Relaxed structures from a DFT study of these cases:
- the etch step (*Ge)2(*SiH)SiH + H(g) → (*Ge)(*SiH)SiH2 + *Ge• (H• breaking the Si-Ge back bond, from the Si side; Ge in place of two of the site's Si neighbours) on Si(100)-(2×1), with one H on each dimer atom
- the etch step H(g) → H (on its neighbour Ge), with the surface's Si-Ge parted (the first reaction of H• near the Si-Ge back bond of (*Ge)2(*SiH)SiH; Ge in place of two of the site's Si neighbours) on Si(100)-(2×1), with one H on each dimer atom

They can include metastable forms and reference structures, such as a clean host or a free molecule. Learned potentials proposed many of the starting structures, and made any amorphous part.

A slab (Ge2H25Si54, net moment 1 μB), relaxed in r2SCAN+rVV10 with the first 32 atoms held:
81
Lattice="10.8715 0 0 0 10.8715 0 0 0 25" pbc="T T F"
H 0.806 0.806 6.005
H 6.239 0.804 6
H 1.912 1.912 6.005
H 7.35 1.914 6
H 3.524 3.524 6.005
H 8.957 3.522 6
H 4.63 4.63 6.005
H 10.068 4.632 6
H 0.804 6.239 6
H 6.242 6.242 6.005
H 7.348 7.348 6.005
H 1.914 7.35 6
H 3.522 8.957 6
H 8.959 8.959 6.005
H 4.632 10.068 6
H 10.066 10.066 6.005
Si 0 0 6.928
Si 5.436 0 6.928
Si 2.718 2.718 6.928
Si 8.154 2.718 6.928
Si 0 5.436 6.928
Si 5.436 5.436 6.928
Si 2.718 8.154 6.928
Si 8.154 8.154 6.928
Si 4.077 1.359 8.287
Si 9.513 1.359 8.287
Si 1.359 4.077 8.287
Si 6.795 4.077 8.287
Si 4.077 6.795 8.287
Si 9.513 6.795 8.287
Si 1.359 9.513 8.287
Si 6.795 9.513 8.287
Si 8.13 0.026 9.643
Si 5.464 2.694 9.64
Si 10.857 2.739 9.642
Si 8.158 5.422 9.638
Si 2.697 5.46 9.644
Si 0.023 8.137 9.637
Si 5.411 8.172 9.651
Si 2.747 10.838 9.652
Si 1.374 1.363 10.922
Si 4.093 4.084 10.911
Si 6.781 6.79 10.94
Si 9.519 9.52 10.912
Si 6.794 1.36 11.085
Si 9.497 4.076 11.051
Si 1.355 6.802 11.074
Si 4.073 9.491 11.109
Si 0.011 0.004 12.232
Si 2.756 2.726 12.229
Si 8.151 8.171 12.223
Si 5.438 5.409 12.267
Si 10.817 5.474 12.43
Si 5.43 0.004 12.489
Si 8.174 2.717 12.474
Si 2.693 8.134 12.519
Si 9.6 1.283 13.721
Si 4.007 1.447 13.738
Ge 1.351 3.991 13.655
Si 6.761 4.141 13.731
Si 9.43 6.896 13.715
Si 6.888 9.462 13.713
Si 1.28 9.598 13.737
Ge 4.136 6.675 13.829
Si 7.668 5.954 14.947
Si 10.36 8.673 14.949
Si 8.665 10.379 14.943
Si 2.216 0.514 14.956
Si 0.501 2.194 14.971
Si 5.082 3.107 15.013
Si 6 7.689 14.95
Si 3.801 5.029 15.587
H 2.464 4.814 16.203
H 2.602 0.133 16.347
H 5.634 2.541 16.281
H 8.066 5.578 16.336
H 5.645 8.075 16.347
H 10.735 8.281 16.34
H 8.277 10.762 16.333
H 0.114 2.59 16.356
H 4.63 5.618 16.69
